Relaxed structures from a DFT study of the 180° domain wall on (10-10) in wurtzite Al0.833Yb0.167N

They can include metastable forms and reference structures, such as a clean host or a free molecule. Learned potentials proposed many of the starting structures, and made any amorphous part.

The alloy with the wall at one place (Al90N108Yb18), relaxed in r2SCAN+rVV10:
216
Lattice="10.1216 0 -0.0104 0 9.6356 -0.0052 -0.0265 1.5941 25.0674" pbc="T T T"
N 2.788 5.725 0.832
N 7.943 8.489 0.802
N 2.819 2.149 0.896
N 7.806 5.533 0.875
Al 9.749 5.536 0.946
Al 9.83 8.67 0.913
Al 4.708 2.228 1.012
Al 9.796 2.359 1
Al 4.692 5.644 0.963
N 2.717 8.718 1.03
Al 4.645 8.71 1.018
N 7.888 2.481 1.143
N 0.188 0.691 1.846
Al 2.144 0.696 1.825
Al 7.21 4.047 1.846
Al 2.151 7.12 1.833
Al 7.246 7.076 1.777
Yb 7.308 0.577 1.866
N 5.152 0.658 1.929
N 0.153 3.961 1.856
Yb 2.305 3.954 1.898
N 5.198 3.954 1.869
N 0.248 7.108 1.864
N 5.343 7.156 1.878
N 2.722 0.895 3.631
N 7.878 4.198 3.592
N 2.859 6.879 3.577
N 7.795 7.153 3.608
Al 9.804 0.675 3.724
Al 4.618 0.752 3.728
Al 9.753 4.001 3.664
Al 4.741 7.061 3.683
Al 9.721 7.129 3.664
Al 4.679 3.955 3.799
N 7.943 0.501 3.873
N 2.816 3.925 4.005
N 5.122 2.33 4.649
N 0.193 2.351 4.608
Yb 7.306 2.38 4.608
N 0.264 5.547 4.58
Al 7.262 5.634 4.584
Al 7.213 8.629 4.633
N 0.161 8.707 4.585
N 5.178 8.706 4.625
Al 2.134 2.346 4.686
Al 2.17 5.509 4.677
N 5.341 5.531 4.672
Yb 2.31 8.68 4.66
N 7.93 5.702 6.341
Al 9.823 5.567 6.386
N 7.87 8.514 6.382
Al 9.76 8.667 6.378
Al 4.543 2.319 6.459
Al 9.91 2.368 6.51
Al 4.635 5.54 6.472
N 2.749 5.577 6.493
Al 4.719 8.738 6.516
N 2.602 2.275 6.556
N 8.079 2.422 6.551
N 2.846 8.77 6.765
N 5.277 0.755 7.209
N 0.365 7.143 7.181
N 5.031 3.915 7.413
Al 2.193 3.974 7.431
Al 2.228 7.132 7.44
N 5.271 7.107 7.414
Al 7.192 7.099 7.363
N 0.12 0.649 7.459
Al 2.081 0.686 7.518
Yb 7.445 0.663 7.469
N 0.257 4.002 7.452
Yb 7.235 4.052 7.503
N 7.652 7.075 9.216
Yb 9.836 7.14 9.235
N 2.585 0.744 9.343
Yb 4.754 0.742 9.308
Al 9.829 3.934 9.335
N 2.742 3.953 9.259
Al 4.64 3.971 9.305
N 2.722 7.096 9.286
Al 4.709 7.075 9.289
Al 9.805 0.737 9.407
N 7.957 4.005 9.517
N 7.844 0.703 9.628
N 0.246 2.338 10.209
Al 2.131 2.399 10.165
N 5.27 5.514 10.217
Al 7.22 8.62 10.247
Al 2.187 8.709 10.211
Al 7.306 2.435 10.304
N 5.415 2.549 10.289
N 0.335 5.404 10.327
Al 2.208 5.501 10.25
Al 7.2 5.537 10.3
N 5.337 8.546 10.293
N 0.327 8.89 10.367
N 2.855 2.541 11.881
N 7.923 8.451 11.942
Al 4.723 2.426 12.047
Al 9.763 2.386 12.015
N 7.911 2.539 12.029
N 2.826 8.509 11.955
N 2.809 5.535 12.061
Al 4.691 5.525 12.068
N 7.83 5.531 12.139
Al 9.766 5.504 12.075
Al 4.687 8.627 12.06
Al 9.776 8.666 12.098
N 0.32 3.919 12.823
Al 2.236 3.968 12.886
Al 2.189 7.067 12.943
Al 7.195 7.105 12.944
N 5.048 10.342 12.95
Yb 2.3 10.366 12.908
Al 7.207 3.941 12.954
N 5.289 3.962 12.971
N 0.263 7.092 12.995
N 5.266 7.089 12.952
Yb 7.432 10.315 12.955
N 10.064 10.352 13.038
N 7.301 3.687 14.818
N 2.477 3.884 14.794
Al 5.313 7.226 14.844
N 7.209 7.407 14.79
Al 5.307 3.848 14.86
N 2.307 7.139 14.869
Al 0.349 7.177 14.925
Al 5.306 10.332 14.898
Yb 0.247 3.874 14.96
Al 0.243 10.301 14.981
N 2.161 10.375 15.045
N 7.186 10.361 15.078
Al 2.932 5.505 15.683
N 4.895 5.555 15.731
Al 2.854 2.3 15.828
N 4.748 2.269 15.777
Yb 7.689 5.557 15.781
N 9.8 8.715 15.805
Al 2.813 8.764 15.77
N 4.7 8.76 15.775
Al 7.878 8.819 15.797
Al 7.82 2.23 15.904
N 9.838 5.737 15.901
N 9.698 2.088 15.971
N 2.228 5.352 17.418
N 2.197 8.87 17.515
Al 5.332 2.278 17.595
Al 0.369 5.511 17.644
Al 5.301 5.482 17.623
Al 0.331 8.773 17.633
Al 5.367 8.794 17.59
N 7.248 8.901 17.56
Al 0.284 2.22 17.714
N 2.189 2.275 17.652
N 7.248 2.309 17.742
N 7.143 5.277 17.843
N 4.617 3.866 18.297
Al 2.754 3.89 18.441
N 9.857 3.897 18.518
N 4.983 7.173 18.524
Al 2.82 10.318 18.503
Al 7.969 3.824 18.619
N 0.038 7.122 18.647
Yb 2.723 7.105 18.632
Yb 7.891 7.131 18.609
N 4.749 10.345 18.567
N 9.784 10.291 18.604
Al 7.87 10.352 18.563
N 2.16 4.129 20.249
Yb 5.422 3.885 20.301
N 2.165 10.071 20.264
Al 0.238 3.957 20.397
Al 5.379 7.192 20.416
Al 0.278 10.215 20.407
Al 5.39 10.281 20.417
N 7.331 10.279 20.391
N 7.631 3.863 20.514
Al 0.335 7.144 20.56
N 7.266 7.117 20.636
N 2.164 7.164 20.739
N 4.603 5.668 21.13
Al 8.011 2.184 21.338
Yb 2.646 2.267 21.304
Al 2.752 5.553 21.345
N 4.818 2.13 21.419
N 10 2.253 21.351
Al 8.01 5.545 21.394
N 9.904 5.525 21.402
Al 2.858 8.724 21.4
N 4.784 8.742 21.363
Al 7.874 8.721 21.401
N 9.778 8.715 21.387
N 7.286 2.004 23.073
N 7.371 5.687 23.115
Al 5.379 2.114 23.219
Yb 5.212 5.576 23.178
Al 0.333 8.725 23.203
N 7.291 8.7 23.188
N 2.226 8.794 23.198
Al 5.385 8.788 23.231
Al 0.334 2.28 23.295
Al 0.38 5.502 23.269
N 2.373 5.468 23.261
N 2.196 2.249 23.411
Al 7.965 10.2 24.028
Al 2.862 3.801 24.142
Yb 7.74 3.862 24.087
N 9.964 3.904 24.15
N 9.897 7.127 24.097
Al 2.822 7.228 24.066
Al 7.933 7.166 24.054
N 9.886 10.301 24.068
N 4.898 3.671 24.2
N 4.728 7.351 24.179
Al 2.803 10.303 24.184
N 4.734 10.286 24.179

The alloy with the wall at one place (Al90N108Yb18), relaxed in r2SCAN+rVV10:
216
Lattice="10.1216 0 0 0 9.6356 0 0.1058 1.5711 25.068" pbc="T T T"
N 7.868 8.523 0.843
N 2.726 2.373 0.937
Al 4.651 2.364 0.944
N 7.941 2.541 0.889
N 2.597 8.703 0.928
Yb 10.098 8.668 0.94
Al 9.845 2.413 0.97
Al 4.806 5.521 0.961
Al 4.619 8.725 0.958
N 2.913 5.549 1.113
Al 9.833 5.499 1.081
N 7.925 5.555 1.179
N 5.097 0.737 1.764
Yb 7.29 0.69 1.803
Al 2.203 0.768 1.827
N 5.375 3.914 1.838
Al 2.199 3.973 1.843
N 5.328 7.134 1.814
N 0.315 3.931 1.903
Al 7.3 3.98 1.892
Al 7.278 7.118 1.908
N 0.293 0.92 1.98
Al 2.277 7.058 1.992
N 0.417 6.894 2.092
N 2.79 0.515 3.57
Al 4.655 0.671 3.586
Al 4.705 4.003 3.634
N 2.837 4.104 3.57
Al 4.788 7.114 3.643
N 7.928 4.049 3.669
N 7.923 7.11 3.746
N 8.019 0.561 3.822
Al 9.86 0.725 3.805
Al 9.818 3.949 3.751
N 2.874 7.141 3.812
Al 9.833 7.066 3.816
N 5.504 8.752 4.263
N 4.969 2.345 4.58
Al 2.227 5.514 4.601
N 5.397 5.537 4.598
Al 7.317 5.544 4.617
Al 2.176 8.728 4.597
Al 7.383 8.674 4.604
N 0.128 2.347 4.738
Yb 2.365 2.327 4.699
N 0.309 5.505 4.739
N 0.271 8.703 4.696
Yb 7.255 2.312 4.758
N 2.918 5.233 6.338
Yb 4.937 8.756 6.323
Al 4.801 5.392 6.438
N 2.774 8.966 6.364
Al 4.708 2.408 6.528
N 7.877 5.473 6.468
Al 9.794 5.502 6.549
N 7.796 8.683 6.548
Al 9.859 2.334 6.621
Al 9.792 8.71 6.563
N 2.875 2.312 6.84
N 8.033 2.355 6.754
N 5.537 0.929 7.16
Al 7.375 0.772 7.426
N 5.417 3.909 7.393
Al 7.26 6.999 7.396
Yb 2.416 7.076 7.37
N 0.295 0.681 7.472
Al 2.218 0.715 7.454
Al 2.224 3.91 7.467
Al 7.336 3.916 7.458
N 0.301 3.95 7.453
N 5.231 6.921 7.468
N 0.165 7.107 7.476
N 7.305 6.866 9.248
Yb 5.145 0.752 9.278
N 7.373 0.859 9.263
N 7.395 3.889 9.322
N 2.282 3.99 9.349
Al 0.453 0.7 9.386
N 2.481 0.673 9.385
Al 0.371 3.938 9.363
Al 5.463 3.957 9.351
Al 5.405 6.96 9.372
Al 0.402 7.086 9.392
N 2.301 7.051 9.511
Al 7.997 2.336 10.171
N 9.919 2.306 10.203
Al 2.878 2.443 10.217
Al 7.971 5.405 10.192
Yb 7.916 8.707 10.194
Al 2.911 5.483 10.311
N 4.79 5.457 10.264
N 9.893 5.511 10.286
N 4.855 8.489 10.34
Al 2.919 8.61 10.299
N 10.097 8.731 10.255
N 4.761 2.55 10.359
N 2.192 2.517 11.923
N 7.258 5.273 11.921
N 7.427 2.311 12.003
Al 0.335 2.368 12.041
N 2.337 8.579 12.044
Al 5.494 2.355 12.092
Al 5.388 5.429 12.072
Al 0.454 5.498 12.106
Al 0.461 8.687 12.093
N 2.367 5.496 12.153
Al 5.42 8.716 12.16
N 7.294 8.886 12.24
Al 7.959 3.862 12.93
Al 2.911 3.884 12.967
N 9.865 3.932 12.974
Yb 7.915 7 13.003
Al 2.955 7.104 12.998
N 4.909 7.065 13.039
N 10.091 7.107 13.014
N 10.015 10.34 13.017
Yb 2.786 10.411 13.044
N 4.946 10.382 12.968
Al 7.984 10.438 12.988
N 4.835 3.878 13.051
N 7.326 0.965 14.727
N 2.222 3.634 14.707
Al 0.34 3.827 14.788
Al 5.494 3.886 14.839
N 7.427 3.926 14.759
Al 0.476 7.172 14.84
N 2.369 7.304 14.787
Al 5.452 10.421 14.804
Al 5.412 7.052 14.9
Al 0.404 10.329 14.931
N 7.274 6.907 15.001
N 2.271 10.327 15.144
Al 7.961 2.397 15.714
N 10.04 5.515 15.736
N 4.918 8.774 15.719
Al 2.921 2.276 15.822
N 4.822 2.322 15.765
N 9.876 2.277 15.759
Yb 2.795 5.435 15.781
N 4.941 5.429 15.762
Al 8.001 5.412 15.781
N 10.067 8.706 15.832
Al 2.972 8.758 15.826
Yb 7.877 8.782 15.761
Al 0.462 2.311 17.544
N 7.264 2.455 17.456
N 7.343 5.361 17.536
Al 5.399 2.334 17.596
N 2.38 2.365 17.647
Al 0.413 5.49 17.619
Al 5.459 5.456 17.569
Al 0.573 8.731 17.641
Al 5.316 8.751 17.616
N 2.472 8.715 17.68
N 7.165 8.756 17.736
N 2.276 5.451 17.886
N 9.814 3.877 18.286
N 4.801 7.068 18.342
Al 7.926 3.881 18.451
N 10.184 10.341 18.534
Al 3 3.884 18.629
N 4.9 3.907 18.586
Al 2.894 7.086 18.59
Yb 8.001 7.067 18.65
N 10.191 7.127 18.584
Al 2.923 10.38 18.573
N 4.861 10.38 18.6
Yb 7.981 10.456 18.629
N 2.488 3.831 20.421
Yb 0.314 3.916 20.363
Al 5.491 3.853 20.44
N 7.489 3.878 20.375
Al 0.466 10.321 20.42
N 2.365 10.396 20.398
N 2.483 7.125 20.511
Yb 5.276 7.14 20.482
Al 0.497 7.159 20.468
Al 5.424 10.395 20.498
N 7.299 10.364 20.648
N 7.428 7.132 20.727
N 9.952 8.735 21.274
Al 2.911 8.86 21.342
N 9.849 2.136 21.391
Al 3.007 2.296 21.368
N 4.915 2.322 21.406
Al 2.963 5.378 21.359
Al 7.993 5.487 21.401
Al 8.007 8.791 21.409
Al 7.953 2.276 21.463
N 4.834 5.288 21.468
N 9.891 5.709 21.462
N 4.76 8.962 21.496
Al 0.437 2.277 23.145
N 7.361 5.236 23.113
N 2.282 5.282 23.087
Al 0.406 8.775 23.104
N 7.352 8.936 23.131
N 2.26 8.956 23.067
N 2.349 2.297 23.179
Al 5.496 5.37 23.22
Al 0.423 5.48 23.224
Al 5.487 8.846 23.229
Al 5.48 2.302 23.262
N 7.388 2.309 23.303
N 9.929 10.337 23.875
Al 2.925 3.845 24.075
N 4.85 3.867 24.133
Al 8.074 3.866 24.096
N 10 3.863 24.076
Yb 2.804 7.133 24.056
N 5.17 7.101 24.098
Yb 7.846 7.102 24.112
Al 8.046 10.346 24.057
Al 2.919 10.377 24.05
N 4.831 10.36 24.148
N 0.102 7.146 24.19

The alloy with the wall at one place (Al90N108Yb18), relaxed in r2SCAN+rVV10:
216
Lattice="10.1216 0 0 0 9.6356 0 0.1058 1.5711 25.068" pbc="T T T"
N 7.875 8.511 0.835
N 2.736 2.364 0.947
N 7.949 2.542 0.882
N 2.604 8.696 0.935
Yb 10.106 8.66 0.935
Al 4.658 2.353 0.962
Al 9.854 2.409 0.961
Al 4.813 5.516 0.981
Al 4.623 8.718 0.972
N 2.922 5.541 1.127
Al 9.839 5.494 1.074
N 7.929 5.553 1.173
N 5.104 0.725 1.792
Yb 7.297 0.683 1.783
Al 2.209 0.76 1.837
N 5.333 7.132 1.839
N 0.327 3.927 1.892
N 5.379 3.903 1.863
Al 2.212 3.963 1.855
Al 7.305 3.979 1.885
Al 7.284 7.113 1.911
N 0.299 0.915 1.968
Al 2.28 7.051 2.001
N 0.42 6.886 2.087
N 2.793 0.507 3.583
Al 4.658 0.649 3.618
N 2.847 4.085 3.589
Al 9.826 3.948 3.729
Al 4.711 3.988 3.667
N 7.939 4.061 3.653
Al 4.785 7.108 3.673
N 7.921 7.107 3.747
N 8.016 0.537 3.801
Al 9.859 0.713 3.784
N 2.873 7.131 3.819
Al 9.833 7.058 3.806
N 5.478 8.739 4.333
N 4.983 2.316 4.634
Al 2.244 5.506 4.614
N 5.396 5.528 4.623
Al 7.315 5.541 4.618
Al 2.188 8.717 4.617
Al 7.361 8.667 4.609
N 0.122 2.344 4.71
Yb 2.367 2.31 4.72
Yb 7.267 2.313 4.709
N 0.319 5.492 4.725
N 0.276 8.697 4.673
N 2.928 5.25 6.361
Yb 4.957 8.745 6.42
N 2.769 8.949 6.399
Al 4.818 5.405 6.476
N 7.866 5.454 6.452
Al 9.78 5.471 6.51
N 7.767 8.691 6.536
Al 9.745 8.716 6.502
Al 9.831 2.345 6.571
Al 4.729 2.368 6.587
N 7.989 2.371 6.702
N 2.871 2.276 6.854
N 0.22 0.684 7.413
N 5.552 0.912 7.36
Al 7.309 6.987 7.435
N 0.114 7.107 7.409
Yb 2.292 7.071 7.378
Al 2.122 0.701 7.485
Al 7.403 0.786 7.458
N 0.331 3.934 7.468
Al 2.248 3.895 7.497
N 5.403 3.906 7.456
Al 7.313 3.916 7.476
N 5.345 6.899 7.551
N 7.963 0.889 9.228
N 7.928 3.917 9.244
N 7.94 6.859 9.191
N 2.522 0.651 9.348
Yb 4.731 0.738 9.341
Al 9.879 0.75 9.28
Al 9.825 3.925 9.285
N 2.848 3.958 9.291
Al 4.778 3.965 9.302
Al 9.809 7.018 9.262
Al 4.766 7.015 9.387
N 2.849 7.081 9.453
N 0.266 2.343 10.222
Al 2.161 2.376 10.163
Al 7.362 2.398 10.181
Al 7.278 5.399 10.158
N 0.358 5.491 10.188
N 0.138 8.684 10.223
Al 2.112 8.65 10.231
Yb 7.5 8.706 10.226
N 5.478 2.518 10.286
Al 2.257 5.491 10.267
N 5.352 5.476 10.293
N 5.34 8.537 10.312
N 2.921 2.543 11.854
N 7.996 5.263 11.869
N 7.888 2.305 12.012
Al 4.793 2.463 12.017
Al 9.852 5.435 11.986
N 2.806 8.541 11.951
Al 9.799 2.282 12.072
N 2.791 5.494 12.121
Al 4.718 5.491 12.126
Al 4.705 8.588 12.068
Al 9.867 8.807 12.16
N 8.007 8.958 12.306
Al 7.191 0.839 12.925
N 0.261 3.884 12.907
Al 2.179 3.889 12.883
Al 7.338 3.864 12.892
N 0.179 7.087 12.941
Al 2.188 7.099 12.91
N 5.136 10.354 12.888
N 5.401 3.936 12.995
Yb 7.451 7.015 12.965
N 5.222 7.075 13.045
N 0.315 10.384 13.022
Yb 2.553 10.389 13.009
N 7.19 1.025 14.747
N 2.229 3.641 14.744
Al 0.328 3.824 14.815
N 7.498 3.957 14.788
N 2.292 7.325 14.77
Al 5.543 3.907 14.883
Al 5.422 7.081 14.941
Al 0.397 7.17 14.869
Al 0.467 10.345 14.938
Al 5.34 10.432 14.858
N 7.324 6.948 15.056
N 2.348 10.344 15.172
Al 7.961 2.406 15.704
Yb 2.809 5.462 15.736
N 10.03 5.516 15.746
N 4.881 8.769 15.732
Yb 7.901 8.862 15.706
Al 2.931 2.306 15.844
N 9.874 2.259 15.762
N 4.811 2.369 15.784
N 4.956 5.45 15.763
Al 8.035 5.436 15.798
Al 2.951 8.744 15.827
N 10.076 8.736 15.832
N 7.271 2.467 17.455
N 7.346 5.366 17.547
Al 0.465 2.31 17.553
Al 5.408 2.348 17.611
Al 0.431 5.492 17.622
Al 5.465 5.465 17.58
Al 0.573 8.734 17.648
Al 5.326 8.763 17.616
N 2.378 2.369 17.664
N 2.468 8.711 17.686
N 7.176 8.787 17.689
N 2.296 5.457 17.858
N 9.825 3.881 18.286
N 4.816 7.081 18.346
Al 7.935 3.889 18.455
N 10.186 10.342 18.541
Al 3.003 3.893 18.627
N 4.904 3.918 18.596
Al 2.904 7.087 18.588
Yb 7.999 7.094 18.618
N 10.194 7.125 18.58
Al 2.926 10.38 18.574
N 4.865 10.388 18.602
Yb 7.983 10.466 18.625
N 2.493 3.837 20.423
Yb 0.319 3.914 20.365
Al 5.499 3.855 20.447
N 7.497 3.875 20.377
Al 0.472 10.32 20.423
N 2.372 10.395 20.401
N 2.489 7.122 20.508
Yb 5.286 7.139 20.487
Al 0.5 7.157 20.464
Al 5.429 10.395 20.503
N 7.304 10.363 20.646
N 7.441 7.135 20.706
N 9.96 8.733 21.274
Al 2.918 8.857 21.344
N 9.856 2.134 21.392
Al 3.013 2.298 21.369
N 4.921 2.322 21.411
Al 2.97 5.38 21.364
Al 8.001 5.491 21.392
Al 8.015 8.789 21.402
Al 7.959 2.274 21.463
N 4.841 5.289 21.477
N 9.899 5.709 21.463
N 4.767 8.96 21.501
Al 0.446 2.275 23.145
N 7.368 5.239 23.106
N 2.294 5.281 23.096
Al 0.416 8.771 23.102
N 7.357 8.932 23.124
N 2.271 8.952 23.072
N 2.359 2.295 23.183
Al 5.504 5.368 23.229
Al 0.434 5.48 23.223
Al 5.494 8.844 23.235
Al 5.487 2.3 23.268
N 7.395 2.307 23.303
N 9.937 10.334 23.871
Al 2.936 3.843 24.084
N 4.863 3.864 24.147
Al 8.082 3.868 24.09
N 10.008 3.862 24.071
Yb 2.813 7.131 24.069
N 5.179 7.099 24.114
Yb 7.854 7.102 24.108
Al 8.055 10.341 24.051
Al 2.928 10.374 24.055
N 0.11 7.144 24.188
N 4.841 10.358 24.16

The alloy with the wall at one place (Al90N108Yb18), relaxed in r2SCAN+rVV10:
216
Lattice="10.1216 0 0 0 9.6356 0 0.1058 1.5711 25.068" pbc="T T T"
N 7.864 8.514 0.839
N 2.726 2.367 0.945
N 7.939 2.542 0.888
N 2.595 8.698 0.935
Yb 10.095 8.663 0.936
Al 4.648 2.356 0.957
Al 9.844 2.412 0.965
Al 4.802 5.517 0.978
Al 4.614 8.719 0.969
N 2.911 5.544 1.124
Al 9.83 5.497 1.075
N 7.92 5.555 1.175
N 5.095 0.728 1.786
Yb 7.288 0.685 1.79
Al 2.202 0.763 1.836
N 5.325 7.133 1.835
N 0.319 3.93 1.892
N 5.371 3.906 1.858
Al 2.204 3.966 1.854
Al 7.297 3.981 1.888
Al 7.275 7.115 1.912
N 0.292 0.918 1.969
Al 2.273 7.054 2
N 0.413 6.889 2.085
N 2.789 0.511 3.581
Al 4.654 0.654 3.614
N 2.843 4.09 3.587
Al 4.708 3.992 3.664
Al 9.822 3.952 3.73
N 7.934 4.063 3.654
Al 4.781 7.111 3.67
N 7.918 7.11 3.747
N 8.014 0.542 3.804
Al 9.857 0.718 3.786
N 2.869 7.135 3.815
Al 9.83 7.062 3.806
N 5.478 8.743 4.325
N 4.981 2.321 4.627
Al 2.242 5.51 4.613
N 5.395 5.532 4.619
Al 7.313 5.544 4.619
Al 2.186 8.72 4.614
Al 7.362 8.67 4.609
N 0.122 2.349 4.71
Yb 2.366 2.315 4.718
Yb 7.265 2.316 4.716
N 0.317 5.496 4.723
N 0.274 8.7 4.671
N 2.931 5.257 6.358
Yb 4.96 8.751 6.412
N 2.772 8.953 6.394
Al 4.821 5.411 6.473
N 7.869 5.459 6.452
Al 9.783 5.477 6.51
N 7.771 8.694 6.535
Al 9.747 8.719 6.502
Al 4.733 2.376 6.578
Al 9.835 2.352 6.572
N 7.995 2.379 6.707
N 2.876 2.28 6.851
N 5.564 0.92 7.342
N 0.221 0.688 7.41
Al 7.312 6.991 7.435
N 0.12 7.11 7.41
Yb 2.298 7.077 7.378
Al 2.12 0.705 7.477
Al 7.414 0.791 7.46
N 0.337 3.942 7.468
Al 2.255 3.902 7.495
N 5.408 3.911 7.452
Al 7.319 3.924 7.482
N 5.347 6.906 7.546
N 7.976 0.891 9.231
N 7.946 6.864 9.189
N 2.515 0.656 9.334
Yb 4.725 0.753 9.313
Al 9.89 0.752 9.282
N 7.937 3.923 9.251
Al 9.833 3.936 9.284
N 2.86 3.969 9.286
Al 4.791 3.969 9.298
Al 9.814 7.021 9.264
Al 4.771 7.027 9.38
N 2.857 7.088 9.454
N 0.28 2.359 10.217
Al 2.177 2.383 10.152
Al 7.369 2.397 10.183
Al 7.304 5.408 10.172
N 0.364 5.495 10.199
N 0.147 8.679 10.221
Al 2.122 8.658 10.229
Yb 7.492 8.706 10.226
N 5.487 2.513 10.276
Al 2.262 5.499 10.267
N 5.375 5.486 10.277
N 5.33 8.563 10.295
N 2.949 2.521 11.836
N 8.024 5.289 11.896
N 7.894 2.313 12.011
Al 9.803 2.318 12.05
Al 4.831 2.429 12.018
Al 9.896 5.448 12.018
N 2.81 8.582 11.955
N 2.803 5.502 12.107
Al 4.723 5.493 12.079
Al 4.714 8.645 12.054
Al 9.864 8.761 12.144
N 8 8.891 12.303
Al 2.237 3.89 12.902
Al 7.354 3.867 12.922
Al 2.218 7.115 12.943
Al 7.286 0.82 12.989
N 0.324 3.881 12.978
N 5.442 3.947 12.97
Yb 7.376 6.995 13.021
N 0.265 7.089 12.983
N 5.201 7.09 12.996
N 0.254 10.383 12.966
Yb 2.417 10.412 12.998
N 5.253 10.361 12.957
N 2.929 3.624 14.628
N 7.972 0.996 14.726
Al 4.8 3.811 14.727
N 2.815 7.34 14.725
N 7.902 3.93 14.767
Al 9.848 3.916 14.834
Al 4.708 7.206 14.798
Al 9.85 10.438 14.789
Al 9.927 7.036 14.882
Al 4.777 10.34 14.887
N 8.063 6.854 15.024
N 2.918 10.326 15.107
N 0.368 2.321 15.692
N 5.358 2.306 15.692
Al 7.274 2.409 15.668
Al 7.233 5.393 15.729
N 0.361 5.468 15.733
Yb 2.583 5.452 15.749
N 5.157 5.481 15.658
N 5.299 8.735 15.697
N 0.22 8.761 15.748
Yb 7.521 8.774 15.736
Al 2.297 2.279 15.754
Al 2.249 8.766 15.772
N 7.285 2.427 17.527
Al 0.444 2.324 17.583
Al 5.4 2.317 17.623
N 7.194 5.323 17.567
Al 0.455 5.477 17.617
Al 5.331 5.452 17.607
Al 5.306 8.724 17.611
N 2.374 2.355 17.665
Al 0.491 8.74 17.692
N 2.385 8.721 17.678
N 7.178 8.702 17.808
N 2.322 5.441 17.917
N 9.791 3.901 18.276
N 4.735 7.08 18.337
Al 7.911 3.879 18.443
Al 2.913 10.368 18.547
Al 2.98 3.858 18.644
N 4.861 3.876 18.593
Yb 7.998 6.989 18.628
Al 2.848 7.103 18.592
N 10.183 7.108 18.58
N 4.846 10.355 18.584
N 10.15 10.36 18.553
Yb 7.967 10.424 18.659
N 2.461 3.826 20.437
Al 5.482 3.849 20.445
Yb 0.29 3.92 20.364
N 7.48 3.882 20.379
Al 0.458 10.326 20.434
N 2.357 10.391 20.389
N 2.457 7.129 20.517
Yb 5.27 7.143 20.468
Al 0.48 7.157 20.476
Al 5.407 10.388 20.504
N 7.423 7.125 20.714
N 7.277 10.365 20.672
N 9.938 8.737 21.274
Al 2.897 8.856 21.344
N 9.838 2.14 21.396
Al 2.991 2.291 21.371
N 4.9 2.319 21.407
Al 2.948 5.379 21.359
Al 7.978 5.487 21.405
Al 7.991 8.782 21.406
Al 7.941 2.277 21.469
N 4.822 5.293 21.463
N 9.878 5.709 21.47
N 4.748 8.952 21.5
Al 0.431 2.278 23.149
N 7.347 5.235 23.115
N 2.28 5.283 23.095
Al 0.398 8.773 23.104
N 7.342 8.928 23.131
N 2.253 8.956 23.072
N 2.342 2.294 23.187
Al 5.484 5.37 23.222
Al 0.421 5.48 23.227
Al 5.479 8.839 23.234
Al 5.471 2.298 23.267
N 7.379 2.308 23.309
N 9.92 10.336 23.872
Al 2.921 3.843 24.082
N 4.846 3.864 24.141
Al 8.066 3.867 24.097
N 9.993 3.864 24.073
Yb 2.798 7.134 24.067
N 5.162 7.098 24.11
Yb 7.84 7.098 24.112
Al 8.038 10.34 24.054
Al 2.914 10.374 24.057
N 10.218 7.145 24.188
N 4.826 10.356 24.156
